Relaxed structures: In0.3125Ga0.6875As0.5P0.5/GaAs0.8125P0.1875 on GaAs(001)

Each layer is strained to the substrate's lattice, and an alloy is one quasirandom cell.

A superlattice of the two layers (As32Ga39In9P16), relaxed in r2SCAN:
96
Lattice="7.9917 0 0 0 7.9917 0 0 0 33.8467" pbc="T T T"
Ga 3.936 4.078 0.65
Ga 3.966 7.913 0.641
Ga 0.066 4.036 0.656
In 0.023 7.978 0.691
As 5.997 4.026 1.975
P 5.87 7.971 1.996
P 2.001 4.121 2.052
P 2.117 7.882 2.099
In 2.048 2.009 3.469
In 5.929 1.954 3.521
Ga 2.003 6.007 3.528
In 5.997 6.048 3.589
As 0.011 1.883 5.038
P 0.119 6.111 4.959
As 3.891 5.996 5.1
As 3.97 1.995 5.19
In 0.017 4.06 6.423
Ga 3.975 4.015 6.514
Ga 0.075 7.926 6.478
Ga 3.93 7.971 6.557
As 5.914 4.018 7.948
P 1.98 7.973 7.909
As 6.015 7.962 7.884
As 2.074 4.005 7.976
Ga 1.976 1.938 9.263
Ga 6.01 1.99 9.308
Ga 2.017 6.046 9.301
Ga 5.962 5.999 9.345
P 0.026 2.067 10.587
P 0.012 5.926 10.561
As 3.961 1.956 10.704
P 3.972 6.033 10.671
Ga 0.071 4.017 11.935
Ga 3.923 4.065 11.999
In 0.012 7.975 12.028
Ga 3.969 7.917 12.104
As 6.013 4.012 13.271
P 1.976 4.104 13.377
P 5.908 7.97 13.413
P 2.066 7.881 13.501
In 2.01 2.028 14.842
In 5.978 1.995 14.883
Ga 1.965 5.967 14.884
In 6.036 5.99 14.935
P 0.114 5.985 16.379
As 3.895 5.965 16.391
As 0.013 1.995 16.477
As 3.981 2.011 16.499
Ga 3.979 4.017 17.846
Ga 0.029 4.064 17.783
Ga 0.04 7.912 17.779
Ga 3.97 7.957 17.808
As 1.99 4.015 19.242
As 6.012 4.035 19.192
As 6.005 7.947 19.171
As 1.999 7.967 19.236
Ga 6.013 1.992 20.546
Ga 1.987 1.995 20.603
Ga 5.961 5.996 20.642
Ga 2.039 5.992 20.665
As 4.013 1.996 21.958
As 7.982 1.995 22.003
P 4.005 5.992 21.992
As 7.99 5.994 22.022
Ga 4.003 4.034 23.334
Ga 4.002 7.951 23.332
Ga 7.989 0 23.413
Ga 7.989 3.994 23.415
As 2.027 4 24.777
As 5.968 4.002 24.783
As 2.026 7.988 24.77
As 5.97 7.986 24.776
Ga 2.055 1.994 26.174
Ga 5.939 1.995 26.173
Ga 2.048 5.999 26.188
Ga 5.946 5.998 26.187
P 3.999 1.991 27.527
As 7.99 1.996 27.534
P 4 6.004 27.534
As 7.989 5.999 27.544
Ga 3.999 3.993 28.818
Ga 4.003 0.007 28.858
Ga 7.984 0.001 28.95
Ga 7.988 3.998 28.937
As 2.026 0.002 30.294
As 5.964 0.009 30.332
As 2.043 4.001 30.263
As 5.947 3.994 30.285
Ga 2.035 2.015 31.671
Ga 5.954 2.025 31.731
Ga 2.067 5.986 31.682
Ga 5.916 5.975 31.709
As 0.029 2.093 33.044
As 0.008 5.92 32.99
P 3.978 5.992 33.088
As 3.96 2.003 33.161
